Relaxed structures from a DFT study of cyclo[CH2CH2CHCHCH] adsorbed on Al-terminated Al3Ta(110)

They can include metastable forms and reference structures, such as a clean host or a free molecule. Learned potentials proposed many of the starting structures, and made any amorphous part.

A slab (Al66C5H7Ta18), relaxed in rev-vdW-DF2 with the first 48 atoms held:
96
Lattice="10.8783 0 0 -2.7196 12.8247 0 0 0 25" pbc="T T F"
Al 1.36 2.138 6
Al 4.079 2.138 6
Al 6.799 2.138 6
Al 9.518 2.138 6
Al -1.36 6.412 6
Al 1.36 6.412 6
Al 4.079 6.412 6
Al 6.799 6.412 6
Al -1.36 10.687 6
Al 1.36 10.687 6
Al 4.079 10.687 6
Al 6.799 10.687 6
Al 0 0 7.36
Ta 2.72 0 7.36
Al 5.439 0 7.36
Ta 8.159 0 7.36
Ta 0 4.275 7.36
Al 2.72 4.275 7.36
Ta 5.439 4.275 7.36
Al 8.159 4.275 7.36
Al 0 8.55 7.36
Ta 2.72 8.55 7.36
Al 5.439 8.55 7.36
Ta 8.159 8.55 7.36
Al 1.36 2.138 8.72
Al 4.079 2.138 8.72
Al 6.799 2.138 8.72
Al 9.518 2.138 8.72
Al -1.36 6.412 8.72
Al 1.36 6.412 8.72
Al 4.079 6.412 8.72
Al 6.799 6.412 8.72
Al -1.36 10.687 8.72
Al 1.36 10.687 8.72
Al 4.079 10.687 8.72
Al 6.799 10.687 8.72
Ta 0 0 10.079
Al 2.72 0 10.079
Ta 5.439 0 10.079
Al 8.159 0 10.079
Al 0 4.275 10.079
Ta 2.72 4.275 10.079
Al 5.439 4.275 10.079
Ta 8.159 4.275 10.079
Ta 0 8.55 10.079
Al 2.72 8.55 10.079
Ta 5.439 8.55 10.079
Al 8.159 8.55 10.079
Al 1.36 2.141 11.442
Al 4.077 2.133 11.396
Al 6.801 2.133 11.396
Al 9.518 2.141 11.444
Al 1.36 6.407 11.413
Al 4.079 6.413 11.411
Al 6.8 6.414 11.412
Al 9.518 6.409 11.412
Al -1.362 10.693 11.415
Al 1.361 10.682 11.41
Al 4.078 10.682 11.412
Al 6.801 10.693 11.414
Ta 2.73 0.004 12.773
Ta 8.148 0.006 12.773
Ta -0.001 4.255 12.776
Ta 5.441 4.276 12.787
Ta 2.721 8.542 12.789
Ta 8.158 8.555 12.796
Al 0.001 0.082 13.016
Al 2.717 4.256 13
Al 8.162 4.26 13
Al 0 8.552 13.005
Al 5.44 8.556 13.002
Al 2.719 12.803 12.979
Al 4.098 2.111 14.015
Al 6.781 2.112 14.014
Al -1.348 6.398 14.046
Al 1.351 6.396 14.046
Al 4.075 6.41 14.05
Al 6.803 6.412 14.049
Al -1.358 10.708 14.048
Al 1.356 10.694 14.049
Al 4.08 10.694 14.048
Al 6.8 10.708 14.048
Al 1.394 2.164 14.222
Al 9.485 2.167 14.221
H -0.012 0.308 16.251
H 1.187 4.386 16.308
H 9.709 4.396 16.308
C -0.007 1.395 16.376
C 1.174 2.178 16.402
C 9.7 2.189 16.407
H 2.113 1.712 16.714
H 8.755 1.733 16.716
C 0.786 3.567 16.929
C 10.102 3.575 16.93
H 1.189 3.713 17.945
H 9.702 3.727 17.946

A slab (Al66C5H7Ta18), relaxed in rev-vdW-DF2 with the first 48 atoms held:
96
Lattice="10.8783 0 0 -2.7196 12.8247 0 0 0 25" pbc="T T F"
Al 1.36 2.138 6
Al 4.079 2.138 6
Al 6.799 2.138 6
Al 9.518 2.138 6
Al -1.36 6.412 6
Al 1.36 6.412 6
Al 4.079 6.412 6
Al 6.799 6.412 6
Al -1.36 10.687 6
Al 1.36 10.687 6
Al 4.079 10.687 6
Al 6.799 10.687 6
Al 0 0 7.36
Ta 2.72 0 7.36
Al 5.439 0 7.36
Ta 8.159 0 7.36
Ta 0 4.275 7.36
Al 2.72 4.275 7.36
Ta 5.439 4.275 7.36
Al 8.159 4.275 7.36
Al 0 8.55 7.36
Ta 2.72 8.55 7.36
Al 5.439 8.55 7.36
Ta 8.159 8.55 7.36
Al 1.36 2.138 8.72
Al 4.079 2.138 8.72
Al 6.799 2.138 8.72
Al 9.518 2.138 8.72
Al -1.36 6.412 8.72
Al 1.36 6.412 8.72
Al 4.079 6.412 8.72
Al 6.799 6.412 8.72
Al -1.36 10.687 8.72
Al 1.36 10.687 8.72
Al 4.079 10.687 8.72
Al 6.799 10.687 8.72
Ta 0 0 10.079
Al 2.72 0 10.079
Ta 5.439 0 10.079
Al 8.159 0 10.079
Al 0 4.275 10.079
Ta 2.72 4.275 10.079
Al 5.439 4.275 10.079
Ta 8.159 4.275 10.079
Ta 0 8.55 10.079
Al 2.72 8.55 10.079
Ta 5.439 8.55 10.079
Al 8.159 8.55 10.079
Al 1.358 2.142 11.396
Al 4.081 2.139 11.399
Al 6.798 2.134 11.426
Al 1.362 6.416 11.412
Al 4.079 6.417 11.41
Al 6.801 6.407 11.412
Al 9.518 6.406 11.413
Al -1.362 10.685 11.412
Al 1.359 10.684 11.411
Al 4.077 10.692 11.413
Al 6.8 10.693 11.413
Al 9.519 2.135 11.458
Ta 8.151 0.013 12.761
Ta 0.015 4.272 12.776
Ta 5.435 4.27 12.78
Ta 8.16 8.547 12.794
Ta 2.718 8.552 12.787
Ta -0.004 12.822 12.785
Al 5.44 0.014 13.006
Al 10.864 0.032 13.01
Al 8.167 4.196 13.037
Al 2.725 4.292 12.982
Al -0.001 8.545 13
Al 5.439 8.551 13.003
Al 1.379 2.163 14.015
Al 4.065 2.153 14.018
Al 1.36 6.405 14.048
Al 4.086 6.407 14.049
Al 6.803 6.4 14.041
Al 9.518 6.396 14.044
Al -1.367 10.69 14.045
Al 1.364 10.688 14.049
Al 4.085 10.7 14.044
Al 6.784 10.704 14.045
Al 6.769 2.111 14.173
Al 9.553 2.117 14.264
H 7.169 4.469 16.088
H 7.828 0.379 16.358
C 9.246 2.119 16.352
H 9.543 4.325 16.369
C 7.956 1.46 16.459
C 6.912 2.351 16.588
H 10.094 1.559 16.771
H 5.885 2.055 16.805
C 9.006 3.536 16.922
C 7.461 3.741 16.868
H 7.061 4.137 17.816
H 9.358 3.581 17.966

A slab (Al66C5H7Ta18), relaxed in rev-vdW-DF2 with the first 48 atoms held:
96
Lattice="10.8783 0 0 -2.7196 12.8247 0 0 0 25" pbc="T T F"
Al 1.36 2.138 6
Al 4.079 2.138 6
Al 6.799 2.138 6
Al 9.518 2.138 6
Al -1.36 6.412 6
Al 1.36 6.412 6
Al 4.079 6.412 6
Al 6.799 6.412 6
Al -1.36 10.687 6
Al 1.36 10.687 6
Al 4.079 10.687 6
Al 6.799 10.687 6
Al 0 0 7.36
Ta 2.72 0 7.36
Al 5.439 0 7.36
Ta 8.159 0 7.36
Ta 0 4.275 7.36
Al 2.72 4.275 7.36
Ta 5.439 4.275 7.36
Al 8.159 4.275 7.36
Al 0 8.55 7.36
Ta 2.72 8.55 7.36
Al 5.439 8.55 7.36
Ta 8.159 8.55 7.36
Al 1.36 2.138 8.72
Al 4.079 2.138 8.72
Al 6.799 2.138 8.72
Al 9.518 2.138 8.72
Al -1.36 6.412 8.72
Al 1.36 6.412 8.72
Al 4.079 6.412 8.72
Al 6.799 6.412 8.72
Al -1.36 10.687 8.72
Al 1.36 10.687 8.72
Al 4.079 10.687 8.72
Al 6.799 10.687 8.72
Ta 0 0 10.079
Al 2.72 0 10.079
Ta 5.439 0 10.079
Al 8.159 0 10.079
Al 0 4.275 10.079
Ta 2.72 4.275 10.079
Al 5.439 4.275 10.079
Ta 8.159 4.275 10.079
Ta 0 8.55 10.079
Al 2.72 8.55 10.079
Ta 5.439 8.55 10.079
Al 8.159 8.55 10.079
Al 1.358 2.139 11.411
Al 4.08 2.141 11.412
Al 6.797 2.134 11.412
Al 9.52 2.131 11.414
Al -1.358 6.408 11.411
Al 1.359 6.408 11.412
Al 4.081 6.418 11.411
Al 6.799 6.418 11.413
Al -1.361 10.683 11.397
Al 1.362 10.685 11.399
Al 4.079 10.691 11.424
Al 6.8 10.69 11.458
Ta 2.718 0.002 12.785
Ta 0.002 4.269 12.789
Ta 5.437 4.281 12.793
Ta 2.716 8.555 12.779
Ta 8.175 8.552 12.776
Ta 5.428 12.812 12.761
Al 2.719 4.278 12.999
Al 8.159 4.275 13.005
Al 0.005 8.533 12.983
Al 5.45 8.628 13.034
Al 2.72 12.812 13.007
Al 8.144 12.791 13.01
Al 1.35 2.134 14.047
Al 4.081 2.138 14.048
Al 6.807 2.126 14.043
Al 9.505 2.118 14.047
Al -1.362 6.42 14.048
Al 1.362 6.416 14.049
Al 4.086 6.424 14.041
Al 6.803 6.43 14.044
Al -1.341 10.661 14.017
Al 1.346 10.672 14.019
Al 4.05 10.709 14.162
Al 6.832 10.711 14.27
H 4.547 8.318 16.068
C 6.516 10.725 16.346
H 6.914 8.535 16.409
H 5.022 12.409 16.367
C 5.196 11.335 16.468
C 4.196 10.403 16.625
H 3.153 10.648 16.827
H 7.337 11.323 16.767
C 4.803 9.034 16.873
C 6.334 9.309 16.939
H 4.416 8.591 17.804
H 6.672 9.3 17.989

A slab (Al66C5H7Ta18), relaxed in rev-vdW-DF2 with the first 48 atoms held:
96
Lattice="10.8783 0 0 -2.7196 12.8247 0 0 0 25" pbc="T T F"
Al 1.36 2.138 6
Al 4.079 2.138 6
Al 6.799 2.138 6
Al 9.518 2.138 6
Al -1.36 6.412 6
Al 1.36 6.412 6
Al 4.079 6.412 6
Al 6.799 6.412 6
Al -1.36 10.687 6
Al 1.36 10.687 6
Al 4.079 10.687 6
Al 6.799 10.687 6
Al 0 0 7.36
Ta 2.72 0 7.36
Al 5.439 0 7.36
Ta 8.159 0 7.36
Ta 0 4.275 7.36
Al 2.72 4.275 7.36
Ta 5.439 4.275 7.36
Al 8.159 4.275 7.36
Al 0 8.55 7.36
Ta 2.72 8.55 7.36
Al 5.439 8.55 7.36
Ta 8.159 8.55 7.36
Al 1.36 2.138 8.72
Al 4.079 2.138 8.72
Al 6.799 2.138 8.72
Al 9.518 2.138 8.72
Al -1.36 6.412 8.72
Al 1.36 6.412 8.72
Al 4.079 6.412 8.72
Al 6.799 6.412 8.72
Al -1.36 10.687 8.72
Al 1.36 10.687 8.72
Al 4.079 10.687 8.72
Al 6.799 10.687 8.72
Ta 0 0 10.079
Al 2.72 0 10.079
Ta 5.439 0 10.079
Al 8.159 0 10.079
Al 0 4.275 10.079
Ta 2.72 4.275 10.079
Al 5.439 4.275 10.079
Ta 8.159 4.275 10.079
Ta 0 8.55 10.079
Al 2.72 8.55 10.079
Ta 5.439 8.55 10.079
Al 8.159 8.55 10.079
Al 1.362 2.132 11.389
Al 6.797 2.14 11.39
Al 9.518 2.136 11.409
Al -1.357 6.417 11.411
Al 1.363 6.413 11.409
Al 4.08 6.409 11.427
Al 6.801 6.413 11.409
Al -1.362 10.688 11.415
Al 1.36 10.694 11.417
Al 4.074 10.687 11.415
Al 6.795 10.681 11.41
Al 4.079 2.139 11.484
Ta 2.702 0.01 12.786
Ta 0.007 4.273 12.784
Ta 5.465 4.273 12.751
Ta 2.717 8.542 12.804
Ta 8.157 8.55 12.79
Ta 5.431 12.822 12.787
Al 5.416 0.054 13.048
Al 2.744 4.24 12.981
Al 8.173 4.283 12.986
Al 5.434 8.532 13.017
Al -0.002 8.554 13.001
Al 8.146 12.812 12.986
Al 1.345 2.11 14.005
Al 9.517 2.137 14.047
Al 6.816 2.168 14.008
Al 1.364 6.408 14.04
Al 6.803 6.399 14.038
Al 4.071 10.69 14.05
Al 6.794 10.685 14.05
Al 4.096 6.348 14.102
Al -1.358 6.41 14.053
Al -1.357 10.699 14.052
Al 1.353 10.696 14.056
Al 4.09 2.205 14.336
H 6.25 4.596 16.329
C 3.999 2.552 16.389
H 2.272 4.025 16.444
H 6.204 2.204 16.599
C 3.34 3.858 16.614
H 3.417 1.695 16.769
C 4.205 4.823 17.005
C 5.366 2.73 17.096
C 5.597 4.261 17.16
H 3.935 5.855 17.237
H 5.307 2.317 18.118
H 6.089 4.578 18.093

A slab (Al66C5H7Ta18), relaxed in rev-vdW-DF2 with the first 48 atoms held:
96
Lattice="10.8783 0 0 -2.7196 12.8247 0 0 0 25" pbc="T T F"
Al 1.36 2.138 6
Al 4.079 2.138 6
Al 6.799 2.138 6
Al 9.518 2.138 6
Al -1.36 6.412 6
Al 1.36 6.412 6
Al 4.079 6.412 6
Al 6.799 6.412 6
Al -1.36 10.687 6
Al 1.36 10.687 6
Al 4.079 10.687 6
Al 6.799 10.687 6
Al 0 0 7.36
Ta 2.72 0 7.36
Al 5.439 0 7.36
Ta 8.159 0 7.36
Ta 0 4.275 7.36
Al 2.72 4.275 7.36
Ta 5.439 4.275 7.36
Al 8.159 4.275 7.36
Al 0 8.55 7.36
Ta 2.72 8.55 7.36
Al 5.439 8.55 7.36
Ta 8.159 8.55 7.36
Al 1.36 2.138 8.72
Al 4.079 2.138 8.72
Al 6.799 2.138 8.72
Al 9.518 2.138 8.72
Al -1.36 6.412 8.72
Al 1.36 6.412 8.72
Al 4.079 6.412 8.72
Al 6.799 6.412 8.72
Al -1.36 10.687 8.72
Al 1.36 10.687 8.72
Al 4.079 10.687 8.72
Al 6.799 10.687 8.72
Ta 0 0 10.079
Al 2.72 0 10.079
Ta 5.439 0 10.079
Al 8.159 0 10.079
Al 0 4.275 10.079
Ta 2.72 4.275 10.079
Al 5.439 4.275 10.079
Ta 8.159 4.275 10.079
Ta 0 8.55 10.079
Al 2.72 8.55 10.079
Ta 5.439 8.55 10.079
Al 8.159 8.55 10.079
Al 1.362 2.133 11.396
Al 4.079 2.141 11.444
Al 6.799 2.141 11.443
Al 9.516 2.133 11.397
Al -1.361 6.413 11.411
Al 1.361 6.414 11.412
Al 4.079 6.409 11.412
Al 6.799 6.407 11.413
Al -1.362 10.682 11.412
Al 1.362 10.693 11.414
Al 4.077 10.693 11.415
Al 6.8 10.682 11.41
Ta 2.709 0.006 12.774
Ta 8.168 0.005 12.774
Ta 0.001 4.276 12.787
Ta 5.438 4.255 12.775
Ta 8.159 8.543 12.789
Ta 2.718 8.555 12.796
Al 5.439 0.082 13.017
Al 2.723 4.26 13
Al 8.155 4.256 12.999
Al 0 8.556 13.002
Al 5.438 8.552 13.005
Al 8.158 12.803 12.979
Al 1.341 2.112 14.014
Al 9.536 2.112 14.016
Al 1.363 6.412 14.049
Al 4.09 6.398 14.046
Al 6.789 6.396 14.046
Al 9.513 6.41 14.05
Al -1.36 10.694 14.048
Al 1.361 10.708 14.047
Al 4.08 10.708 14.048
Al 6.795 10.694 14.049
Al 4.045 2.166 14.22
Al 6.832 2.167 14.224
H 5.434 0.314 16.254
H 4.251 4.396 16.308
H 6.607 4.399 16.307
C 5.433 1.402 16.378
C 4.257 2.189 16.406
C 6.609 2.191 16.406
H 3.314 1.726 16.713
H 7.55 1.73 16.719
C 4.65 3.577 16.93
C 6.212 3.578 16.929
H 4.248 3.725 17.946
H 6.614 3.728 17.945
